Relaxed structures from a DFT study of TiCl4 adsorbed on TiN(111), with a full layer of F in the places of the next N

They can include metastable forms and reference structures, such as a clean host or a free molecule. Learned potentials proposed many of the starting structures, and made any amorphous part.

A slab (Cl4F12N36O12Ti49), relaxed in r2SCAN+rVV10 with the first 48 atoms held:
113
Lattice="10.3475 0 0 -5.1737 8.9612 0 0 0 30" pbc="T T F"
O 1.725 0 5
O 6.898 0 5
O -0.862 1.494 5
O 4.311 1.494 5
O 1.725 2.987 5
O 6.898 2.987 5
O -0.862 4.481 5
O 4.311 4.481 5
O -3.449 5.974 5
O 1.725 5.974 5
O -0.862 7.468 5
O 4.311 7.468 5
Ti 3.449 0 5.95
Ti 8.623 0 5.95
Ti 0.862 1.494 5.95
Ti 6.036 1.494 5.95
Ti -1.725 2.987 5.95
Ti 3.449 2.987 5.95
Ti 0.862 4.481 5.95
Ti 6.036 4.481 5.95
Ti -1.725 5.974 5.95
Ti 3.449 5.974 5.95
Ti -4.311 7.468 5.95
Ti 0.862 7.468 5.95
N 0 0 7.17
N 5.174 0 7.17
N 2.587 1.494 7.17
N 7.761 1.494 7.17
N 0 2.987 7.17
N 5.174 2.987 7.17
N -2.587 4.481 7.17
N 2.587 4.481 7.17
N 0 5.974 7.17
N 5.174 5.974 7.17
N -2.587 7.468 7.17
N 2.587 7.468 7.17
Ti 1.725 0 8.389
Ti 6.898 0 8.389
Ti -0.862 1.494 8.389
Ti 4.311 1.494 8.389
Ti 1.725 2.987 8.389
Ti 6.898 2.987 8.389
Ti -0.862 4.481 8.389
Ti 4.311 4.481 8.389
Ti -3.449 5.974 8.389
Ti 1.725 5.974 8.389
Ti -0.862 7.468 8.389
Ti 4.311 7.468 8.389
N 3.455 0.001 9.625
N 8.625 0.004 9.635
N 0.86 1.499 9.624
N 6.036 1.494 9.617
N -1.718 2.988 9.624
N 3.451 2.992 9.635
N 0.863 4.481 9.618
N 6.034 4.487 9.625
N -1.722 5.979 9.635
N 3.455 5.975 9.625
N -4.311 7.468 9.617
N 0.86 7.473 9.625
Ti 5.183 0.015 10.873
Ti 2.579 1.481 10.867
Ti 7.746 1.507 10.871
Ti 0.009 3.002 10.873
Ti 5.192 2.982 10.872
Ti 2.573 4.495 10.873
Ti 7.753 4.467 10.867
Ti 0.019 5.969 10.873
Ti 5.182 5.989 10.872
Ti -2.6 7.481 10.872
Ti 2.579 7.454 10.869
Ti -5.155 8.955 10.872
N 6.897 2.985 12.031
N 1.723 5.972 12.036
N -3.45 8.959 12.031
N 6.888 0.006 12.094
N -0.857 1.503 12.112
N 4.322 1.487 12.093
N 1.714 2.993 12.094
N -0.852 4.474 12.095
N 4.317 4.49 12.114
N 6.888 5.98 12.093
N -0.857 7.478 12.114
N 4.322 7.462 12.094
Ti 3.386 0.026 13.181
Ti 0.916 1.451 13.18
Ti 6.065 1.544 13.178
Ti 3.437 2.965 13.172
Ti 8.559 3.011 13.18
Ti 6.09 4.439 13.18
Ti 0.889 4.528 13.18
Ti -1.738 5.953 13.172
Ti 3.389 5.999 13.182
Ti 0.913 7.428 13.182
Ti -4.282 7.517 13.177
Ti 3.437 8.941 13.172
F 5.172 0.013 14.344
F -0.002 2.983 14.343
F 5.186 5.979 14.344
F 10.329 0.011 14.43
F 7.779 1.483 14.431
F 5.156 2.999 14.43
F 2.608 4.469 14.426
F -0.021 5.986 14.427
F -2.567 7.458 14.43
F 2.598 1.515 14.478
F -2.574 4.501 14.477
F 2.6 7.491 14.472
Cl 0.716 4.184 17.214
Cl 3.795 5.974 17.235
Cl 0.702 7.746 17.247
Ti 1.737 5.963 17.963
Cl 1.736 5.94 20.137

A slab (Cl4F12N36O12Ti49), relaxed in r2SCAN+rVV10 with the first 48 atoms held:
113
Lattice="10.3475 0 0 -5.1737 8.9612 0 0 0 30" pbc="T T F"
O 1.725 0 5
O 6.898 0 5
O -0.862 1.494 5
O 4.311 1.494 5
O 1.725 2.987 5
O 6.898 2.987 5
O -0.862 4.481 5
O 4.311 4.481 5
O -3.449 5.974 5
O 1.725 5.974 5
O -0.862 7.468 5
O 4.311 7.468 5
Ti 3.449 0 5.95
Ti 8.623 0 5.95
Ti 0.862 1.494 5.95
Ti 6.036 1.494 5.95
Ti -1.725 2.987 5.95
Ti 3.449 2.987 5.95
Ti 0.862 4.481 5.95
Ti 6.036 4.481 5.95
Ti -1.725 5.974 5.95
Ti 3.449 5.974 5.95
Ti -4.311 7.468 5.95
Ti 0.862 7.468 5.95
N 0 0 7.17
N 5.174 0 7.17
N 2.587 1.494 7.17
N 7.761 1.494 7.17
N 0 2.987 7.17
N 5.174 2.987 7.17
N -2.587 4.481 7.17
N 2.587 4.481 7.17
N 0 5.974 7.17
N 5.174 5.974 7.17
N -2.587 7.468 7.17
N 2.587 7.468 7.17
Ti 1.725 0 8.389
Ti 6.898 0 8.389
Ti -0.862 1.494 8.389
Ti 4.311 1.494 8.389
Ti 1.725 2.987 8.389
Ti 6.898 2.987 8.389
Ti -0.862 4.481 8.389
Ti 4.311 4.481 8.389
Ti -3.449 5.974 8.389
Ti 1.725 5.974 8.389
Ti -0.862 7.468 8.389
Ti 4.311 7.468 8.389
N 3.454 0.001 9.625
N 8.626 0.005 9.635
N 0.86 1.499 9.626
N 6.037 1.495 9.617
N -1.719 2.988 9.624
N 3.451 2.991 9.634
N 0.862 4.481 9.617
N 6.034 4.487 9.625
N -1.723 5.979 9.634
N 3.455 5.976 9.624
N -4.311 7.469 9.618
N 0.861 7.474 9.625
Ti 5.181 0.016 10.87
Ti 2.58 1.48 10.87
Ti 7.748 1.507 10.873
Ti 0.007 3.002 10.874
Ti 5.192 2.982 10.872
Ti 2.573 4.494 10.869
Ti 7.754 4.468 10.865
Ti 0.018 5.969 10.872
Ti 5.181 5.991 10.874
Ti -2.601 7.482 10.874
Ti 2.581 7.455 10.869
Ti -5.155 8.956 10.872
N 6.897 2.985 12.032
N 1.724 5.972 12.032
N -3.451 8.959 12.036
N 6.888 0.007 12.095
N -0.858 1.504 12.115
N 4.321 1.487 12.09
N 1.714 2.993 12.095
N -0.851 4.475 12.09
N 4.317 4.49 12.111
N 6.887 5.982 12.096
N -0.858 7.477 12.111
N 4.322 7.461 12.094
Ti 3.391 0.026 13.178
Ti 0.912 1.452 13.185
Ti 6.059 1.543 13.176
Ti 3.439 2.966 13.17
Ti 8.561 3.018 13.179
Ti 6.089 4.44 13.18
Ti 0.888 4.531 13.177
Ti -1.735 5.948 13.171
Ti 3.388 5.996 13.178
Ti 0.911 7.427 13.178
Ti -4.288 7.519 13.183
Ti 3.439 8.938 13.174
F -0.002 2.999 14.345
F 5.171 5.971 14.345
F 5.178 0.005 14.353
F 10.324 0.016 14.442
F 7.775 1.492 14.419
F 5.156 3 14.431
F 2.603 4.469 14.428
F -0.018 5.986 14.431
F -2.559 7.458 14.42
F 2.609 1.513 14.469
F -2.578 4.503 14.479
F 2.594 7.479 14.468
Cl 0.937 1.826 17.227
Cl 6.11 7.211 17.198
Cl 8.193 0.041 17.293
Ti 10.273 0.033 17.953
Cl 10.329 0.015 20.126

A slab (Cl4F12N36O12Ti49), relaxed in r2SCAN+rVV10 with the first 48 atoms held:
113
Lattice="10.3475 0 0 -5.1737 8.9612 0 0 0 30" pbc="T T F"
O 1.725 0 5
O 6.898 0 5
O -0.862 1.494 5
O 4.311 1.494 5
O 1.725 2.987 5
O 6.898 2.987 5
O -0.862 4.481 5
O 4.311 4.481 5
O -3.449 5.974 5
O 1.725 5.974 5
O -0.862 7.468 5
O 4.311 7.468 5
Ti 3.449 0 5.95
Ti 8.623 0 5.95
Ti 0.862 1.494 5.95
Ti 6.036 1.494 5.95
Ti -1.725 2.987 5.95
Ti 3.449 2.987 5.95
Ti 0.862 4.481 5.95
Ti 6.036 4.481 5.95
Ti -1.725 5.974 5.95
Ti 3.449 5.974 5.95
Ti -4.311 7.468 5.95
Ti 0.862 7.468 5.95
N 0 0 7.17
N 5.174 0 7.17
N 2.587 1.494 7.17
N 7.761 1.494 7.17
N 0 2.987 7.17
N 5.174 2.987 7.17
N -2.587 4.481 7.17
N 2.587 4.481 7.17
N 0 5.974 7.17
N 5.174 5.974 7.17
N -2.587 7.468 7.17
N 2.587 7.468 7.17
Ti 1.725 0 8.389
Ti 6.898 0 8.389
Ti -0.862 1.494 8.389
Ti 4.311 1.494 8.389
Ti 1.725 2.987 8.389
Ti 6.898 2.987 8.389
Ti -0.862 4.481 8.389
Ti 4.311 4.481 8.389
Ti -3.449 5.974 8.389
Ti 1.725 5.974 8.389
Ti -0.862 7.468 8.389
Ti 4.311 7.468 8.389
N 3.455 0.001 9.625
N 8.626 0.005 9.635
N 0.861 1.499 9.625
N 6.036 1.494 9.617
N -1.718 2.988 9.625
N 3.452 2.991 9.635
N 0.864 4.481 9.617
N 6.034 4.486 9.625
N -1.722 5.979 9.635
N 3.455 5.975 9.625
N -4.31 7.469 9.617
N 0.86 7.474 9.625
Ti 5.183 0.016 10.874
Ti 2.58 1.48 10.867
Ti 7.746 1.508 10.87
Ti 0.01 3.003 10.874
Ti 5.193 2.981 10.873
Ti 2.573 4.494 10.873
Ti 7.754 4.467 10.867
Ti 0.02 5.968 10.87
Ti 5.183 5.99 10.87
Ti -2.601 7.481 10.873
Ti 2.58 7.455 10.867
Ti -5.154 8.956 10.873
N 6.897 2.985 12.035
N 1.725 5.971 12.035
N -3.449 8.96 12.035
N 6.887 0.006 12.093
N -0.856 1.502 12.113
N 4.323 1.487 12.095
N 1.715 2.993 12.096
N -0.851 4.473 12.092
N 4.318 4.49 12.113
N 6.889 5.982 12.094
N -0.857 7.477 12.113
N 4.323 7.463 12.093
Ti 3.389 0.027 13.183
Ti 0.916 1.453 13.183
Ti 6.065 1.541 13.179
Ti 3.438 2.964 13.174
Ti 8.562 3.012 13.18
Ti 6.09 4.443 13.179
Ti 0.888 4.529 13.179
Ti -1.733 5.949 13.171
Ti 3.391 6.003 13.179
Ti 0.915 7.425 13.18
Ti -4.284 7.516 13.18
Ti 3.434 8.939 13.171
F -0.003 2.991 14.348
F 0.006 8.959 14.346
F 10.321 0.013 14.424
F 7.779 1.484 14.43
F 5.16 3.008 14.423
F 2.612 4.478 14.421
F -0.016 5.985 14.432
F 5.178 5.98 14.353
F -2.561 7.451 14.421
F 2.6 1.513 14.485
F -2.575 4.5 14.476
F 2.598 7.487 14.477
Cl 4.679 1.453 17.231
Cl 1.589 3.258 17.245
Cl -3.597 8.645 17.246
Ti 2.619 1.468 17.952
Cl 2.634 1.469 20.126

A slab (Cl4F12N36O12Ti49), relaxed in rev-vdW-DF2 with the first 48 atoms held:
113
Lattice="10.362 0 0 -5.181 8.9737 0 0 0 30.042" pbc="T T F"
O 1.727 0 5.007
O 6.908 0 5.007
O -0.863 1.496 5.007
O 4.317 1.496 5.007
O 1.727 2.991 5.007
O 6.908 2.991 5.007
O -0.863 4.487 5.007
O 4.317 4.487 5.007
O -3.454 5.982 5.007
O 1.727 5.982 5.007
O -0.863 7.479 5.007
O 4.317 7.479 5.007
Ti 3.454 0 5.958
Ti 8.635 0 5.958
Ti 0.863 1.496 5.958
Ti 6.045 1.496 5.958
Ti -1.727 2.991 5.958
Ti 3.454 2.991 5.958
Ti 0.863 4.487 5.958
Ti 6.045 4.487 5.958
Ti -1.727 5.982 5.958
Ti 3.454 5.982 5.958
Ti -4.317 7.479 5.958
Ti 0.863 7.479 5.958
N 0 0 7.18
N 5.181 0 7.18
N 2.591 1.496 7.18
N 7.772 1.496 7.18
N 0 2.991 7.18
N 5.181 2.991 7.18
N -2.591 4.487 7.18
N 2.591 4.487 7.18
N 0 5.982 7.18
N 5.181 5.982 7.18
N -2.591 7.479 7.18
N 2.591 7.479 7.18
Ti 1.727 0 8.401
Ti 6.908 0 8.401
Ti -0.863 1.496 8.401
Ti 4.317 1.496 8.401
Ti 1.727 2.991 8.401
Ti 6.908 2.991 8.401
Ti -0.863 4.487 8.401
Ti 4.317 4.487 8.401
Ti -3.454 5.982 8.401
Ti 1.727 5.982 8.401
Ti -0.863 7.479 8.401
Ti 4.317 7.479 8.401
N 3.459 0.001 9.639
N 8.637 0.004 9.647
N 0.862 1.501 9.64
N 6.045 1.496 9.633
N -1.722 2.992 9.639
N 3.456 2.995 9.647
N 0.864 4.487 9.633
N 6.042 4.492 9.639
N -1.725 5.987 9.647
N 3.459 5.984 9.639
N -4.317 7.479 9.633
N 0.862 7.483 9.639
Ti 5.187 0.013 10.885
Ti 2.585 1.485 10.882
Ti 7.761 1.507 10.885
Ti 0.006 3.003 10.887
Ti 5.195 2.987 10.884
Ti 2.579 4.498 10.883
Ti 7.766 4.477 10.879
Ti 0.014 5.978 10.885
Ti 5.187 5.995 10.888
Ti -2.602 7.489 10.886
Ti 2.586 7.468 10.882
Ti -5.166 8.969 10.884
N 6.9 0.005 12.109
N -0.86 1.504 12.127
N 4.325 1.491 12.105
N 1.719 2.996 12.11
N 6.907 2.99 12.06
N -0.855 4.483 12.105
N 4.322 4.495 12.124
N 1.726 5.982 12.06
N 6.9 5.988 12.11
N -0.86 7.485 12.124
N 4.325 7.473 12.107
N -3.455 8.973 12.063
Ti 3.409 0.021 13.196
Ti 0.903 1.464 13.199
Ti 6.062 1.535 13.194
Ti 3.446 2.974 13.192
Ti 8.587 3.016 13.196
Ti 0.884 4.527 13.195
Ti 6.086 4.454 13.197
Ti -1.735 5.962 13.192
Ti 3.406 6.001 13.196
Ti 0.903 7.446 13.196
Ti -4.299 7.518 13.198
Ti 3.446 8.955 13.193
F 5.184 0.004 14.402
F -0.002 3.001 14.395
F 5.18 5.982 14.395
F 10.346 0.013 14.47
F 2.605 1.509 14.493
F 7.783 1.496 14.453
F 5.169 3.002 14.465
F -2.584 4.502 14.501
F 2.604 4.48 14.461
F -0.012 5.993 14.465
F -2.57 7.473 14.455
F 2.596 7.487 14.494
Cl 6.113 7.234 17.344
Cl 8.213 0.076 17.418
Cl 0.961 1.84 17.36
Ti 10.292 0.055 18.095
Cl -0.022 0.046 20.275

A slab (Cl4F12N36O12Ti49), relaxed in vdW-DF2 with the first 48 atoms held:
113
Lattice="10.6041 0 0 -5.3021 9.1834 0 0 0 30.744" pbc="T T F"
O 1.768 0 5.124
O 7.069 0 5.124
O -0.883 1.531 5.124
O 4.418 1.531 5.124
O 1.768 3.061 5.124
O 7.069 3.061 5.124
O -0.883 4.592 5.124
O 4.418 4.592 5.124
O -3.535 6.122 5.124
O 1.768 6.122 5.124
O -0.883 7.653 5.124
O 4.418 7.653 5.124
Ti 3.534 0 6.098
Ti 8.837 0 6.098
Ti 0.883 1.531 6.098
Ti 6.186 1.531 6.098
Ti -1.768 3.061 6.098
Ti 3.534 3.061 6.098
Ti 0.883 4.592 6.098
Ti 6.186 4.592 6.098
Ti -1.768 6.122 6.098
Ti 3.534 6.122 6.098
Ti -4.418 7.653 6.098
Ti 0.883 7.653 6.098
N 0 0 7.348
N 5.302 0 7.348
N 2.651 1.531 7.348
N 7.953 1.531 7.348
N 0 3.061 7.348
N 5.302 3.061 7.348
N -2.651 4.592 7.348
N 2.651 4.592 7.348
N 0 6.122 7.348
N 5.302 6.122 7.348
N -2.651 7.653 7.348
N 2.651 7.653 7.348
Ti 1.768 0 8.597
Ti 7.069 0 8.597
Ti -0.883 1.531 8.597
Ti 4.418 1.531 8.597
Ti 1.768 3.061 8.597
Ti 7.069 3.061 8.597
Ti -0.883 4.592 8.597
Ti 4.418 4.592 8.597
Ti -3.535 6.122 8.597
Ti 1.768 6.122 8.597
Ti -0.883 7.653 8.597
Ti 4.418 7.653 8.597
N 3.538 0.001 9.861
N 8.839 0.004 9.868
N 0.883 1.534 9.863
N 6.187 1.532 9.856
N -1.763 3.062 9.861
N 3.536 3.065 9.868
N 0.884 4.592 9.856
N 6.184 4.597 9.862
N -1.766 6.126 9.868
N 3.539 6.124 9.861
N -4.418 7.654 9.857
N 0.883 7.657 9.862
Ti 5.308 0.012 11.135
Ti 2.647 1.521 11.136
Ti 7.944 1.54 11.138
Ti 0.005 3.072 11.14
Ti 5.315 3.058 11.137
Ti 2.64 4.602 11.134
Ti 7.948 4.582 11.13
Ti 0.013 6.118 11.137
Ti 5.307 6.135 11.141
Ti 2.647 7.644 11.136
Ti -2.661 7.663 11.139
Ti -5.289 9.179 11.136
N 7.065 0.004 12.392
N -0.881 1.537 12.406
N 4.424 1.528 12.387
N 1.762 3.065 12.392
N 7.069 3.059 12.358
N -0.877 4.589 12.387
N 4.423 4.597 12.403
N 1.767 6.122 12.359
N 7.064 6.127 12.392
N -0.881 7.658 12.402
N 4.424 7.65 12.39
N -3.535 9.181 12.362
Ti 3.504 0.017 13.499
Ti 0.913 1.507 13.503
Ti 6.197 1.557 13.498
Ti 3.529 3.048 13.497
Ti 8.801 3.083 13.5
Ti 0.899 4.62 13.499
Ti 6.221 4.568 13.501
Ti -1.774 6.104 13.497
Ti 3.501 6.136 13.499
Ti 0.912 7.631 13.499
Ti -4.408 7.681 13.502
Ti 3.53 9.169 13.499
F 5.305 0.003 14.726
F -0.003 3.072 14.718
F 5.3 6.118 14.719
F 10.595 0.009 14.778
F 2.666 1.539 14.791
F 7.959 1.536 14.759
F 5.296 3.069 14.769
F -2.646 4.603 14.803
F 2.66 4.588 14.768
F -0.007 6.13 14.769
F -2.633 7.651 14.757
F 2.653 7.654 14.792
Cl -4.264 7.397 17.638
Cl 8.49 0.031 17.679
Cl 1.032 1.852 17.659
Ti -0.007 0.027 18.389
Cl 0.016 0.015 20.604
